Relaxed point defects in ZnPo (F-43m)

Each is one defect in a periodic cell, named by the atoms that it adds and removes. Nearby atoms may have rearranged, and its site needn't be the most stable one. Unless it was free, the lattice is the bulk crystal's, which may come from another functional.

One interstitial H atom (HPo4Zn4), relaxed in r2SCAN+rVV10 with the lattice free:
9
Lattice="-0.1289 0.129 -6.434 6.434 -0.129 0.129 6.4339 -6.434 -6.176" pbc="T T T"
Zn 9.668 -6.395 -9.467
Po 4.612 -4.392 -8.218
H 5.802 -5.582 -7.028
Zn 0.171 0.049 -6.355
Zn 3.234 -3.014 -6.344
Po 4.933 -1.582 -4.724
Po 8.236 -4.842 -4.595
Zn 6.615 -3.143 -3.162
Po 1.802 -1.582 -1.592
